Relaxed surfaces of UTaO5 (C2/c)

Miller indices refer to the conventional cell with roughly a = 8.8 Å, b = 6.5 Å, c = 7.6 Å, beta = 115.5°. A slab's termination, or an adsorbate's site, needn't be the most stable one. Unless it was free, the lattice is the bulk crystal's, which may come from another functional.

A (11-2) slab with O added as an adsorbate (O31Ta6U6), relaxed in r2SCAN+U with the first 14 atoms held:
43
Lattice="5.4719 0 0 -0.6104 10.9303 0 0 0 24.7566" pbc="T T F"
O 1.038 1.16 6.587
O 3.792 9.683 6.749
O 0.968 4.139 7.445
O 3.747 4.162 7.359
O 3.904 6.924 7.556
Ta 5.467 0.049 7.686
O 3.902 1.27 7.754
U 2.332 2.547 7.783
O 0.985 9.63 7.822
Ta 5.075 5.386 7.947
U 2.538 8.432 7.979
O 1.01 6.745 8.512
O 0.982 1.151 9.131
O 3.971 9.934 9.27
O 4.841 5.089 9.757
O 2.803 2.953 9.9
O 2.248 8.3 10.345
U 0.848 6.683 10.925
O 2.387 5.409 11.014
O 4.898 8.064 11.044
Ta 3.545 9.545 11.096
O 2.854 0.111 11.207
O -0.099 2.818 11.236
Ta 3.781 4.002 11.224
U 1.404 1.488 11.271
O -0.594 10.773 11.954
O 4.867 5.26 12.348
O 2.841 2.999 12.47
O 3.127 9.095 12.985
O 1.219 7.025 13.112
O 1.233 1.37 13.799
U 4.614 10.682 14.216
O 3.96 1.122 14.255
O 1.331 4.268 14.448
U -0.101 5.608 14.409
O 0.538 9.448 14.377
Ta 2.284 8.08 14.521
Ta 2.55 2.702 14.644
O 3.792 6.865 14.558
O 4.097 4.027 14.794
O 3.244 9.446 15.447
O 1.128 6.974 15.589
O 2.258 2.269 16.291

A (11-2) slab with O added as an adsorbate (O31Ta6U6), relaxed in r2SCAN+U with the first 14 atoms held:
43
Lattice="5.4719 0 0 -0.6104 10.9303 0 0 0 24.7566" pbc="T T F"
O 1.038 1.16 6.587
O 3.792 9.683 6.749
O 0.968 4.139 7.445
O 3.747 4.162 7.359
O 3.904 6.924 7.556
Ta 5.467 0.049 7.686
O 3.902 1.27 7.754
U 2.332 2.547 7.783
O 0.985 9.63 7.822
Ta 5.075 5.386 7.947
U 2.538 8.432 7.979
O 1.01 6.745 8.512
O 0.982 1.151 9.131
O 3.971 9.934 9.27
O 4.885 5.046 9.752
O 2.855 2.932 9.884
O 2.186 8.325 10.352
O 2.445 5.379 11.033
U 0.866 6.667 10.965
O 4.811 8.004 11.054
Ta 3.595 9.474 11.108
O 2.777 0.17 11.17
O 0.023 2.757 11.23
Ta 3.79 4.034 11.217
U 1.42 1.471 11.28
O 4.86 10.793 11.845
O 4.946 5.205 12.295
O 2.925 2.946 12.44
O 1.265 7.091 13.027
O 3.11 9.22 12.96
O 1.251 1.358 13.553
O 3.96 1.108 14.213
U 4.606 10.684 14.217
O 0.528 9.472 14.316
O 1.321 4.2 14.4
U -0.144 5.543 14.458
O 3.761 6.874 14.462
Ta 2.278 8.061 14.512
Ta 2.534 2.69 14.615
O 4.025 3.924 14.906
O 3.288 9.459 15.412
O 1.174 7.052 15.603
O 2.052 2.035 16.15

A (11-2) slab with O added as an adsorbate (O31Ta6U6), relaxed in r2SCAN+U with the first 14 atoms held:
43
Lattice="5.4719 0 0 -0.6104 10.9303 0 0 0 24.7566" pbc="T T F"
O 1.038 1.16 6.587
O 3.792 9.683 6.749
O 0.968 4.139 7.445
O 3.747 4.162 7.359
O 3.904 6.924 7.556
Ta 5.467 0.049 7.686
O 3.902 1.27 7.754
U 2.332 2.547 7.783
O 0.985 9.63 7.822
Ta 5.075 5.386 7.947
U 2.538 8.432 7.979
O 1.01 6.745 8.512
O 0.982 1.151 9.131
O 3.971 9.934 9.27
O 4.793 5.136 9.759
O 2.746 3.027 9.881
O 2.268 8.26 10.346
U 0.816 6.694 10.948
O 4.944 7.981 10.937
O 2.208 5.433 10.988
Ta 3.477 9.614 11.105
O 2.853 0.107 11.18
O 5.273 2.821 11.209
Ta 3.793 4.002 11.229
U 1.357 1.495 11.279
O -0.56 10.747 11.837
O 4.788 5.321 12.302
O 2.786 3.051 12.449
O 3.231 9.089 12.945
O 1.26 7.126 13.009
O 1.188 1.371 13.563
O 3.908 1.091 14.137
U 4.594 10.69 14.21
O 0.545 9.503 14.336
O 1.245 4.192 14.44
U -0.204 5.537 14.483
Ta 2.246 8.058 14.508
Ta 2.488 2.675 14.616
O 3.718 6.849 14.591
O 3.971 3.903 14.909
O 3.246 9.489 15.382
O 1.127 7.053 15.587
O 2.026 2.006 16.152

A (11-2) slab with O added as an adsorbate (O31Ta6U6), relaxed in r2SCAN+U with the first 14 atoms held:
43
Lattice="5.4719 0 0 -0.6104 10.9303 0 0 0 24.7566" pbc="T T F"
O 1.038 1.16 6.587
O 3.792 9.683 6.749
O 0.968 4.139 7.445
O 3.747 4.162 7.359
O 3.904 6.924 7.556
Ta 5.467 0.049 7.686
O 3.902 1.27 7.754
U 2.332 2.547 7.783
O 0.985 9.63 7.822
Ta 5.075 5.386 7.947
U 2.538 8.432 7.979
O 1.01 6.745 8.512
O 0.982 1.151 9.131
O 3.971 9.934 9.27
O 4.804 5.129 9.756
O 2.75 3.006 9.88
O 2.276 8.263 10.339
O 2.225 5.434 10.926
U 0.828 6.692 10.93
O 4.961 7.989 10.938
Ta 3.49 9.614 11.109
O 2.858 0.099 11.219
O 5.253 2.795 11.218
Ta 3.791 4.005 11.22
U 1.358 1.497 11.285
O -0.559 10.745 11.858
O 4.789 5.317 12.281
O 2.75 3.108 12.447
O 3.231 9.023 12.937
O 1.254 7.038 13.004
O 1.219 1.401 13.567
U 4.646 10.691 14.234
O 3.9 1.177 14.288
O 1.187 4.26 14.351
U -0.155 5.581 14.444
O 0.721 9.441 14.373
O 3.897 6.835 14.528
Ta 2.22 8.159 14.495
Ta 2.547 2.641 14.601
O 3.943 4.017 14.857
O 3.317 9.374 15.436
O 1.231 6.93 15.542
O 1.945 2.184 16.163

A (11-2) slab with O added as an adsorbate (O31Ta6U6, net moment 2 μB), relaxed in r2SCAN+U with the first 14 atoms held:
43
Lattice="5.4719 0 0 -0.6104 10.9303 0 0 0 24.7566" pbc="T T F"
O 1.038 1.16 6.587
O 3.792 9.683 6.749
O 0.968 4.139 7.445
O 3.747 4.162 7.359
O 3.904 6.924 7.556
Ta 5.467 0.049 7.686
O 3.902 1.27 7.754
U 2.332 2.547 7.783
O 0.985 9.63 7.822
Ta 5.075 5.386 7.947
U 2.538 8.432 7.979
O 1.01 6.745 8.512
O 0.982 1.151 9.131
O 3.971 9.934 9.27
O 4.895 5.04 9.748
O 2.857 2.909 9.885
O 2.19 8.332 10.347
U 0.872 6.671 10.944
O 2.451 5.386 10.965
O 4.827 8.019 11.04
Ta 3.603 9.479 11.113
O 2.767 0.17 11.212
O 0.006 2.749 11.232
Ta 3.779 4.037 11.205
U 1.409 1.473 11.29
O 4.845 10.802 11.86
O 4.928 5.208 12.28
O 2.875 2.999 12.44
O 1.266 7.024 13.017
O 3.134 9.146 12.963
O 1.244 1.398 13.574
O 1.224 4.26 14.35
U 4.625 10.686 14.252
O 3.918 1.184 14.361
U -0.14 5.583 14.424
O 3.89 6.845 14.431
O 0.677 9.418 14.38
Ta 2.214 8.155 14.51
Ta 2.547 2.654 14.617
O 3.959 4.033 14.852
O 3.31 9.345 15.47
O 1.217 6.929 15.553
O 1.966 2.205 16.188

A (11-2) slab with O2H added as an adsorbate (HO32Ta6U6, net moment 1 μB), relaxed in r2SCAN+U with the first 14 atoms held:
45
Lattice="5.4719 0 0 -0.6104 10.9303 0 0 0 24.7566" pbc="T T F"
O 1.038 1.16 6.587
O 3.792 9.683 6.749
O 0.968 4.139 7.445
O 3.747 4.162 7.359
O 3.904 6.924 7.556
Ta 5.467 0.049 7.686
O 3.902 1.27 7.754
U 2.332 2.547 7.783
O 0.985 9.63 7.822
Ta 5.075 5.386 7.947
U 2.538 8.432 7.979
O 1.01 6.745 8.512
O 0.982 1.151 9.131
O 3.971 9.934 9.27
O 4.842 5.071 9.756
O 2.799 2.935 9.937
O 2.242 8.302 10.329
U 0.855 6.692 10.926
O 2.387 5.397 10.976
O 4.892 8.05 11.008
Ta 3.544 9.537 11.096
O 2.844 0.095 11.237
O -0.134 2.796 11.247
Ta 3.799 4.033 11.209
U 1.391 1.475 11.282
O -0.582 10.76 11.907
O 4.854 5.277 12.33
O 2.847 3.079 12.56
O 3.201 9.059 12.976
O 1.265 7.046 13.084
O 1.219 1.369 13.711
U 4.673 10.682 14.182
O 3.877 1.189 14.321
O 1.234 4.296 14.273
U -0.034 5.677 14.389
Ta 2.679 2.707 14.52
O 3.986 6.877 14.532
Ta 2.266 8.198 14.533
O 0.763 9.437 14.477
O 3.947 3.998 14.949
O 3.383 9.399 15.476
O 1.321 6.913 15.597
O 1.605 2.667 16.207
O 2.834 2.051 16.704
H 3.258 2.789 17.174

A (11-2) slab with O2H added as an adsorbate (HO32Ta6U6, net moment 1 μB), relaxed in r2SCAN+U with the first 14 atoms held:
45
Lattice="5.4719 0 0 -0.6104 10.9303 0 0 0 24.7566" pbc="T T F"
O 1.038 1.16 6.587
O 3.792 9.683 6.749
O 0.968 4.139 7.445
O 3.747 4.162 7.359
O 3.904 6.924 7.556
Ta 5.467 0.049 7.686
O 3.902 1.27 7.754
U 2.332 2.547 7.783
O 0.985 9.63 7.822
Ta 5.075 5.386 7.947
U 2.538 8.432 7.979
O 1.01 6.745 8.512
O 0.982 1.151 9.131
O 3.971 9.934 9.27
O 4.842 5.083 9.764
O 2.786 2.955 9.925
O 2.245 8.299 10.324
U 0.857 6.702 10.935
O 2.389 5.41 10.994
O 4.894 8.041 11.01
Ta 3.541 9.547 11.105
O 2.843 0.088 11.239
O 5.312 2.795 11.229
Ta 3.805 4.041 11.189
U 1.372 1.461 11.273
O -0.587 10.755 11.907
O 4.853 5.255 12.364
O 2.839 3.074 12.541
O 3.183 9.037 12.967
O 1.25 7.042 13.11
O 1.195 1.401 13.621
U 4.692 10.727 14.241
O 3.861 1.218 14.398
O 1.21 4.281 14.381
U -0.05 5.69 14.417
Ta 2.657 2.724 14.468
O 3.96 6.878 14.548
Ta 2.26 8.217 14.527
O 0.788 9.471 14.484
O 3.892 3.978 15.022
O 3.413 9.42 15.462
O 1.289 6.938 15.601
O 1.807 2.175 16.182
O 0.832 1.132 16.294
H 0.212 1.534 16.921

A (11-2) slab with O2H added as an adsorbate (HO32Ta6U6, net moment 1 μB), relaxed in r2SCAN+U with the first 14 atoms held:
45
Lattice="5.4719 0 0 -0.6104 10.9303 0 0 0 24.7566" pbc="T T F"
O 1.038 1.16 6.587
O 3.792 9.683 6.749
O 0.968 4.139 7.445
O 3.747 4.162 7.359
O 3.904 6.924 7.556
Ta 5.467 0.049 7.686
O 3.902 1.27 7.754
U 2.332 2.547 7.783
O 0.985 9.63 7.822
Ta 5.075 5.386 7.947
U 2.538 8.432 7.979
O 1.01 6.745 8.512
O 0.982 1.151 9.131
O 3.971 9.934 9.27
O 4.89 5.048 9.754
O 2.846 2.918 9.908
O 2.178 8.332 10.342
O 2.446 5.383 10.992
U 0.866 6.691 10.962
O 4.804 8.004 11.034
Ta 3.583 9.489 11.121
O 2.771 0.162 11.189
O -0.009 2.756 11.205
Ta 3.805 4.065 11.177
U 1.394 1.459 11.288
O 4.855 10.796 11.813
O 4.93 5.206 12.289
O 2.956 3.021 12.508
O 1.242 7.036 13.036
O 3.135 9.18 12.965
O 1.249 1.407 13.481
U 4.648 10.694 14.244
O 3.884 1.173 14.328
O 1.305 4.208 14.341
O 0.679 9.444 14.334
U -0.074 5.67 14.412
O 3.817 6.9 14.406
Ta 2.648 2.768 14.465
Ta 2.279 8.165 14.553
O 3.956 3.916 15.05
O 3.314 9.404 15.51
O 1.229 7.01 15.615
O 0.866 1.062 16.234
O 1.875 2.079 16.161
H 0.285 1.44 16.908

A (11-2) slab with O2H added as an adsorbate (HO32Ta6U6, net moment 1 μB), relaxed in r2SCAN+U with the first 14 atoms held:
45
Lattice="5.4719 0 0 -0.6104 10.9303 0 0 0 24.7566" pbc="T T F"
O 1.038 1.16 6.587
O 3.792 9.683 6.749
O 0.968 4.139 7.445
O 3.747 4.162 7.359
O 3.904 6.924 7.556
Ta 5.467 0.049 7.686
O 3.902 1.27 7.754
U 2.332 2.547 7.783
O 0.985 9.63 7.822
Ta 5.075 5.386 7.947
U 2.538 8.432 7.979
O 1.01 6.745 8.512
O 0.982 1.151 9.131
O 3.971 9.934 9.27
O 4.798 5.144 9.763
O 2.745 3.012 9.9
O 2.29 8.232 10.333
O 2.213 5.417 10.952
U 0.841 6.701 10.951
O 4.967 7.988 10.959
Ta 3.493 9.603 11.122
O 2.85 0.077 11.161
O 5.263 2.822 11.189
Ta 3.834 4.022 11.185
U 1.363 1.472 11.282
O -0.571 10.752 11.823
O 4.772 5.318 12.306
O 2.841 3.116 12.51
O 3.174 9.08 12.945
O 1.23 7.006 13.034
O 1.265 1.413 13.459
U 4.642 10.72 14.237
O 3.95 1.247 14.259
O 0.565 9.373 14.257
U -0.151 5.668 14.444
Ta 2.589 2.793 14.459
O 1.216 4.166 14.458
Ta 2.224 8.156 14.54
O 3.794 6.961 14.561
O 3.895 3.988 15.009
O 3.065 9.552 15.485
O 1.171 7.017 15.609
H 1.727 10.904 15.923
O 1.505 0.5 16.022
O 1.955 1.86 16.077

A (11-2) slab with O2H added as an adsorbate (HO32Ta6U6, net moment 1 μB), relaxed in r2SCAN+U with the first 14 atoms held:
45
Lattice="5.4719 0 0 -0.6104 10.9303 0 0 0 24.7566" pbc="T T F"
O 1.038 1.16 6.587
O 3.792 9.683 6.749
O 0.968 4.139 7.445
O 3.747 4.162 7.359
O 3.904 6.924 7.556
Ta 5.467 0.049 7.686
O 3.902 1.27 7.754
U 2.332 2.547 7.783
O 0.985 9.63 7.822
Ta 5.075 5.386 7.947
U 2.538 8.432 7.979
O 1.01 6.745 8.512
O 0.982 1.151 9.131
O 3.971 9.934 9.27
O 4.831 5.097 9.766
O 2.794 2.961 9.919
O 2.255 8.28 10.331
U 0.854 6.696 10.945
O 2.365 5.393 11.025
O 4.899 8.048 11.036
Ta 3.533 9.542 11.109
O 2.839 0.082 11.186
O -0.133 2.822 11.227
Ta 3.818 4.034 11.187
U 1.386 1.462 11.269
O -0.601 10.768 11.907
O 4.834 5.265 12.379
O 2.882 3.041 12.533
O 3.138 9.109 12.984
O 1.231 7.031 13.132
O 1.268 1.368 13.568
O 4.031 1.175 14.204
U 4.653 10.732 14.203
O 0.448 9.393 14.288
U -0.098 5.698 14.43
Ta 2.591 2.822 14.461
O 1.294 4.175 14.539
Ta 2.272 8.117 14.55
O 3.768 6.975 14.654
O 3.981 3.943 14.98
O 3.048 9.621 15.458
O 1.131 7.056 15.647
H 1.753 10.827 15.924
O 1.558 0.471 16.032
O 2.103 1.792 16.075
